Relaxed structures from a DFT study of Ti(CH3)Cl3 adsorbed on Si-terminated C49-TiSi2(021) (axes a < c < b)

They can include metastable forms and reference structures, such as a clean host or a free molecule. Learned potentials proposed many of the starting structures, and made any amorphous part.

A slab (CCl3H3Si60Ti31), relaxed in rev-vdW-DF2 with the first 50 atoms held:
98
Lattice="11.7086 0 0 -1.6479 11.592 0 0 0 27.5" pbc="T T F"
Si 1.822 2.099 6
Si 10.859 4.418 6
Si 8.188 6.736 6
Si 5.517 9.055 6
Si 2.845 11.373 6
Si 8.806 2.053 6.371
Si 6.135 4.371 6.371
Si 3.464 6.689 6.371
Si 0.793 9.008 6.371
Si 9.83 11.326 6.371
Ti 7.108 0.096 7.026
Ti 4.437 2.414 7.026
Ti 1.766 4.732 7.026
Ti -0.906 7.051 7.026
Ti 8.132 9.369 7.026
Ti 11.299 2.226 7.299
Ti 8.627 4.544 7.299
Ti 5.956 6.863 7.299
Ti 3.285 9.181 7.299
Ti 0.614 11.499 7.299
Si 9.6 0.269 7.954
Si 6.929 2.587 7.954
Si 4.258 4.906 7.954
Si 1.586 7.224 7.954
Si -1.085 9.543 7.954
Si 4.876 0.222 8.325
Si 2.205 2.541 8.325
Si -0.466 4.859 8.325
Si 8.571 7.177 8.325
Si 5.9 9.496 8.325
Si 0.732 0.844 9.162
Si 9.77 3.162 9.162
Si 7.098 5.481 9.162
Si 4.427 7.799 9.162
Si 1.756 10.117 9.162
Si 7.717 0.797 9.533
Si 5.045 3.115 9.533
Si 2.374 5.434 9.533
Si -0.297 7.752 9.533
Si 8.74 10.07 9.533
Ti 3.347 1.158 10.188
Ti 0.676 3.477 10.188
Ti 9.713 5.795 10.188
Ti 7.042 8.114 10.188
Ti 4.371 10.432 10.188
Ti 10.209 0.97 10.46
Ti 7.538 3.289 10.46
Ti 4.866 5.607 10.46
Ti 2.195 7.926 10.46
Ti -0.476 10.244 10.46
Si 5.843 1.339 11.134
Si 3.172 3.656 11.136
Si 0.502 5.973 11.136
Si 9.539 8.292 11.136
Si 6.868 10.61 11.136
Si 1.148 1.323 11.516
Si 10.186 3.642 11.517
Si 7.516 5.96 11.515
Si 4.843 8.278 11.515
Si 2.171 10.597 11.515
Si 8.715 1.947 12.328
Si 6.044 4.265 12.326
Si 3.372 6.584 12.326
Si 0.702 8.903 12.329
Si 9.738 11.22 12.326
Si 3.924 1.826 12.812
Si 1.254 4.142 12.814
Si 10.293 6.461 12.811
Si 7.622 8.777 12.817
Si 4.947 11.103 12.804
Ti 11.249 2.169 13.339
Ti 8.579 4.49 13.339
Ti 5.908 6.805 13.333
Ti 3.238 9.125 13.335
Ti 0.566 11.444 13.336
Ti 6.461 2.048 13.615
Ti 3.79 4.367 13.615
Ti 1.119 6.684 13.615
Ti 10.156 9.004 13.618
Ti 7.483 11.32 13.617
Si 5.802 9.4 14.341
Si 4.792 0.127 14.362
Si 2.123 2.445 14.368
Si -0.549 4.765 14.367
Si 8.495 7.078 14.368
Si 8.885 2.144 14.645
Si 6.214 4.463 14.643
Si 3.546 6.782 14.645
Si 0.876 9.101 14.646
Si 9.913 11.418 14.641
H 4.226 10.311 16.89
Cl 6.035 7.327 17.542
Cl 7.592 10.663 17.757
C 4.244 10.175 17.985
H 3.419 9.515 18.3
Ti 6.024 9.313 18.492
H 4.163 11.153 18.486
Cl 5.983 9.182 20.675

A slab (CCl3H3Si60Ti31), relaxed in rev-vdW-DF2 with the first 50 atoms held:
98
Lattice="11.7086 0 0 -1.6479 11.592 0 0 0 27.5" pbc="T T F"
Si 1.822 2.099 6
Si 10.859 4.418 6
Si 8.188 6.736 6
Si 5.517 9.055 6
Si 2.845 11.373 6
Si 8.806 2.053 6.371
Si 6.135 4.371 6.371
Si 3.464 6.689 6.371
Si 0.793 9.008 6.371
Si 9.83 11.326 6.371
Ti 7.108 0.096 7.026
Ti 4.437 2.414 7.026
Ti 1.766 4.732 7.026
Ti -0.906 7.051 7.026
Ti 8.132 9.369 7.026
Ti 11.299 2.226 7.299
Ti 8.627 4.544 7.299
Ti 5.956 6.863 7.299
Ti 3.285 9.181 7.299
Ti 0.614 11.499 7.299
Si 9.6 0.269 7.954
Si 6.929 2.587 7.954
Si 4.258 4.906 7.954
Si 1.586 7.224 7.954
Si -1.085 9.543 7.954
Si 4.876 0.222 8.325
Si 2.205 2.541 8.325
Si -0.466 4.859 8.325
Si 8.571 7.177 8.325
Si 5.9 9.496 8.325
Si 0.732 0.844 9.162
Si 9.77 3.162 9.162
Si 7.098 5.481 9.162
Si 4.427 7.799 9.162
Si 1.756 10.117 9.162
Si 7.717 0.797 9.533
Si 5.045 3.115 9.533
Si 2.374 5.434 9.533
Si -0.297 7.752 9.533
Si 8.74 10.07 9.533
Ti 3.347 1.158 10.188
Ti 0.676 3.477 10.188
Ti 9.713 5.795 10.188
Ti 7.042 8.114 10.188
Ti 4.371 10.432 10.188
Ti 10.209 0.97 10.46
Ti 7.538 3.289 10.46
Ti 4.866 5.607 10.46
Ti 2.195 7.926 10.46
Ti -0.476 10.244 10.46
Si 5.844 1.337 11.135
Si 3.172 3.657 11.135
Si 0.502 5.973 11.135
Si 9.538 8.292 11.135
Si 6.868 10.611 11.137
Si 1.148 1.323 11.516
Si 10.185 3.641 11.516
Si 7.515 5.96 11.515
Si 4.842 8.277 11.513
Si 2.172 10.598 11.515
Si 8.714 1.946 12.326
Si 6.044 4.266 12.326
Si 3.372 6.583 12.326
Si 0.701 8.903 12.326
Si 9.738 11.22 12.326
Si 3.923 1.83 12.805
Si 1.253 4.142 12.813
Si 10.296 6.46 12.805
Si 7.62 8.777 12.82
Si 4.946 11.098 12.82
Ti 11.249 2.168 13.34
Ti 8.579 4.492 13.338
Ti 5.906 6.804 13.332
Ti 3.234 9.123 13.332
Ti 0.568 11.444 13.338
Ti 6.46 2.048 13.617
Ti 3.788 4.367 13.614
Ti 1.119 6.683 13.614
Ti 10.156 9.002 13.617
Ti 7.485 11.322 13.62
Si 4.78 0.14 14.361
Si 2.123 2.445 14.366
Si -0.549 4.764 14.367
Si 8.503 7.071 14.361
Si 5.808 9.39 14.353
Si 8.884 2.149 14.642
Si 6.213 4.465 14.643
Si 3.546 6.784 14.643
Si 0.874 9.098 14.643
Si 9.915 11.416 14.642
Cl 6.601 7.481 17.499
Cl 3.8 9.93 17.491
Cl 7.332 11.145 17.631
Ti 5.903 9.51 17.993
C 5.83 9.437 20.039
H 5.133 8.643 20.346
H 6.843 9.223 20.415
H 5.484 10.414 20.41

A slab (CCl3H3Si60Ti31), relaxed in rev-vdW-DF2 with the first 50 atoms held:
98
Lattice="11.7086 0 0 -1.6479 11.592 0 0 0 27.5" pbc="T T F"
Si 1.822 2.099 6
Si 10.859 4.418 6
Si 8.188 6.736 6
Si 5.517 9.055 6
Si 2.845 11.373 6
Si 8.806 2.053 6.371
Si 6.135 4.371 6.371
Si 3.464 6.689 6.371
Si 0.793 9.008 6.371
Si 9.83 11.326 6.371
Ti 7.108 0.096 7.026
Ti 4.437 2.414 7.026
Ti 1.766 4.732 7.026
Ti -0.906 7.051 7.026
Ti 8.132 9.369 7.026
Ti 11.299 2.226 7.299
Ti 8.627 4.544 7.299
Ti 5.956 6.863 7.299
Ti 3.285 9.181 7.299
Ti 0.614 11.499 7.299
Si 9.6 0.269 7.954
Si 6.929 2.587 7.954
Si 4.258 4.906 7.954
Si 1.586 7.224 7.954
Si -1.085 9.543 7.954
Si 4.876 0.222 8.325
Si 2.205 2.541 8.325
Si -0.466 4.859 8.325
Si 8.571 7.177 8.325
Si 5.9 9.496 8.325
Si 0.732 0.844 9.162
Si 9.77 3.162 9.162
Si 7.098 5.481 9.162
Si 4.427 7.799 9.162
Si 1.756 10.117 9.162
Si 7.717 0.797 9.533
Si 5.045 3.115 9.533
Si 2.374 5.434 9.533
Si -0.297 7.752 9.533
Si 8.74 10.07 9.533
Ti 3.347 1.158 10.188
Ti 0.676 3.477 10.188
Ti 9.713 5.795 10.188
Ti 7.042 8.114 10.188
Ti 4.371 10.432 10.188
Ti 10.209 0.97 10.46
Ti 7.538 3.289 10.46
Ti 4.866 5.607 10.46
Ti 2.195 7.926 10.46
Ti -0.476 10.244 10.46
Si 5.844 1.337 11.135
Si 3.172 3.657 11.135
Si 0.503 5.973 11.135
Si 9.538 8.293 11.136
Si 6.868 10.611 11.138
Si 1.148 1.323 11.516
Si 10.185 3.641 11.516
Si 7.515 5.961 11.515
Si 4.842 8.277 11.513
Si 2.172 10.598 11.515
Si 8.714 1.946 12.326
Si 6.044 4.266 12.327
Si 3.372 6.583 12.326
Si 0.701 8.903 12.327
Si 9.738 11.22 12.326
Si 3.923 1.83 12.805
Si 1.253 4.141 12.813
Si 10.297 6.46 12.805
Si 7.62 8.778 12.821
Si 4.947 11.098 12.82
Ti 11.249 2.168 13.34
Ti 8.579 4.492 13.338
Ti 5.906 6.805 13.332
Ti 3.235 9.123 13.332
Ti 0.569 11.444 13.338
Ti 6.46 2.048 13.617
Ti 3.788 4.367 13.614
Ti 1.119 6.683 13.614
Ti 10.156 9.002 13.617
Ti 7.485 11.323 13.62
Si 4.78 0.14 14.361
Si 2.123 2.445 14.366
Si -0.55 4.765 14.366
Si 8.503 7.071 14.361
Si 5.809 9.391 14.354
Si 8.884 2.15 14.642
Si 6.213 4.465 14.643
Si 3.546 6.784 14.644
Si 0.875 9.098 14.643
Si 9.915 11.416 14.642
Cl 6.628 7.498 17.491
Cl 3.81 9.924 17.493
Cl 7.332 11.167 17.639
Ti 5.916 9.52 17.995
C 5.847 9.437 20.04
H 5.152 8.639 20.343
H 6.86 9.225 20.414
H 5.497 10.411 20.416

A slab (CCl3H3Si60Ti31), relaxed in rev-vdW-DF2 with the first 50 atoms held:
98
Lattice="11.7086 0 0 -1.6479 11.592 0 0 0 27.5" pbc="T T F"
Si 1.822 2.099 6
Si 10.859 4.418 6
Si 8.188 6.736 6
Si 5.517 9.055 6
Si 2.845 11.373 6
Si 8.806 2.053 6.371
Si 6.135 4.371 6.371
Si 3.464 6.689 6.371
Si 0.793 9.008 6.371
Si 9.83 11.326 6.371
Ti 7.108 0.096 7.026
Ti 4.437 2.414 7.026
Ti 1.766 4.732 7.026
Ti -0.906 7.051 7.026
Ti 8.132 9.369 7.026
Ti 11.299 2.226 7.299
Ti 8.627 4.544 7.299
Ti 5.956 6.863 7.299
Ti 3.285 9.181 7.299
Ti 0.614 11.499 7.299
Si 9.6 0.269 7.954
Si 6.929 2.587 7.954
Si 4.258 4.906 7.954
Si 1.586 7.224 7.954
Si -1.085 9.543 7.954
Si 4.876 0.222 8.325
Si 2.205 2.541 8.325
Si -0.466 4.859 8.325
Si 8.571 7.177 8.325
Si 5.9 9.496 8.325
Si 0.732 0.844 9.162
Si 9.77 3.162 9.162
Si 7.098 5.481 9.162
Si 4.427 7.799 9.162
Si 1.756 10.117 9.162
Si 7.717 0.797 9.533
Si 5.045 3.115 9.533
Si 2.374 5.434 9.533
Si -0.297 7.752 9.533
Si 8.74 10.07 9.533
Ti 3.347 1.158 10.188
Ti 0.676 3.477 10.188
Ti 9.713 5.795 10.188
Ti 7.042 8.114 10.188
Ti 4.371 10.432 10.188
Ti 10.209 0.97 10.46
Ti 7.538 3.289 10.46
Ti 4.866 5.607 10.46
Ti 2.195 7.926 10.46
Ti -0.476 10.244 10.46
Si 5.844 1.338 11.137
Si 3.173 3.655 11.135
Si 0.5 5.975 11.135
Si 9.54 8.292 11.135
Si 6.867 10.611 11.135
Si 1.149 1.324 11.515
Si 10.185 3.641 11.516
Si 7.514 5.959 11.516
Si 4.844 8.279 11.515
Si 2.17 10.595 11.514
Si 8.714 1.946 12.326
Si 6.043 4.265 12.326
Si 3.373 6.584 12.327
Si 0.7 8.901 12.326
Si 9.738 11.221 12.326
Si 3.923 1.824 12.82
Si 1.252 4.148 12.805
Si 10.29 6.46 12.813
Si 7.625 8.778 12.805
Si 4.949 11.096 12.82
Ti 11.254 2.17 13.338
Ti 8.577 4.487 13.34
Ti 5.907 6.81 13.338
Ti 3.235 9.123 13.332
Ti 0.563 11.442 13.332
Ti 6.462 2.049 13.62
Ti 3.788 4.366 13.617
Ti 1.117 6.686 13.614
Ti 10.157 9.002 13.614
Ti 7.484 11.32 13.617
Si 4.786 0.117 14.353
Si 2.109 2.459 14.361
Si -0.548 4.763 14.367
Si 8.488 7.083 14.367
Si 5.831 9.39 14.361
Si 8.891 2.143 14.643
Si 6.213 4.468 14.642
Si 3.542 6.783 14.644
Si 0.875 9.102 14.643
Si 9.911 11.416 14.643
Cl 2.759 0.621 17.481
Cl 3.949 9.812 17.503
Cl 6.269 1.893 17.65
Ti 4.864 0.236 18.001
C 4.777 0.156 20.046
H 2.442 10.941 20.344
H 4.411 1.126 20.416
H 4.141 11.55 20.43

A slab (CCl3H3Si60Ti31), relaxed in rev-vdW-DF2 with the first 50 atoms held:
98
Lattice="11.7086 0 0 -1.6479 11.592 0 0 0 27.5" pbc="T T F"
Si 1.822 2.099 6
Si 10.859 4.418 6
Si 8.188 6.736 6
Si 5.517 9.055 6
Si 2.845 11.373 6
Si 8.806 2.053 6.371
Si 6.135 4.371 6.371
Si 3.464 6.689 6.371
Si 0.793 9.008 6.371
Si 9.83 11.326 6.371
Ti 7.108 0.096 7.026
Ti 4.437 2.414 7.026
Ti 1.766 4.732 7.026
Ti -0.906 7.051 7.026
Ti 8.132 9.369 7.026
Ti 11.299 2.226 7.299
Ti 8.627 4.544 7.299
Ti 5.956 6.863 7.299
Ti 3.285 9.181 7.299
Ti 0.614 11.499 7.299
Si 9.6 0.269 7.954
Si 6.929 2.587 7.954
Si 4.258 4.906 7.954
Si 1.586 7.224 7.954
Si -1.085 9.543 7.954
Si 4.876 0.222 8.325
Si 2.205 2.541 8.325
Si -0.466 4.859 8.325
Si 8.571 7.177 8.325
Si 5.9 9.496 8.325
Si 0.732 0.844 9.162
Si 9.77 3.162 9.162
Si 7.098 5.481 9.162
Si 4.427 7.799 9.162
Si 1.756 10.117 9.162
Si 7.717 0.797 9.533
Si 5.045 3.115 9.533
Si 2.374 5.434 9.533
Si -0.297 7.752 9.533
Si 8.74 10.07 9.533
Ti 3.347 1.158 10.188
Ti 0.676 3.477 10.188
Ti 9.713 5.795 10.188
Ti 7.042 8.114 10.188
Ti 4.371 10.432 10.188
Ti 10.209 0.97 10.46
Ti 7.538 3.289 10.46
Ti 4.866 5.607 10.46
Ti 2.195 7.926 10.46
Ti -0.476 10.244 10.46
Si 5.844 1.337 11.133
Si 3.172 3.657 11.134
Si 0.501 5.975 11.136
Si 9.539 8.292 11.136
Si 6.869 10.61 11.134
Si 1.149 1.324 11.516
Si 10.186 3.642 11.517
Si 7.514 5.961 11.517
Si 4.844 8.279 11.516
Si 2.172 10.597 11.515
Si 8.716 1.947 12.327
Si 6.044 4.267 12.327
Si 3.373 6.584 12.327
Si 0.701 8.902 12.325
Si 9.739 11.221 12.327
Si 3.922 1.828 12.809
Si 1.253 4.145 12.81
Si 10.291 6.461 12.813
Si 7.622 8.779 12.81
Si 4.953 11.096 12.809
Ti 11.252 2.17 13.341
Ti 8.579 4.488 13.338
Ti 5.907 6.808 13.341
Ti 3.236 9.126 13.337
Ti 0.566 11.443 13.337
Ti 6.46 2.047 13.609
Ti 3.789 4.366 13.615
Ti 1.118 6.685 13.614
Ti 10.156 9.002 13.614
Ti 7.484 11.321 13.615
Si 4.794 0.127 14.343
Si 2.118 2.452 14.365
Si -0.549 4.763 14.367
Si 8.488 7.082 14.367
Si 5.824 9.398 14.365
Si 8.885 2.144 14.644
Si 6.215 4.461 14.644
Si 3.542 6.781 14.644
Si 0.871 9.098 14.643
Si 9.91 11.416 14.644
H 5.847 1.319 17.066
Cl 2.528 0.316 17.546
Cl 3.621 9.495 17.548
C 5.742 1.204 18.159
Ti 2.764 11.285 18.495
H 6.712 0.935 18.609
H 5.355 2.133 18.606
Cl 2.608 11.112 20.671
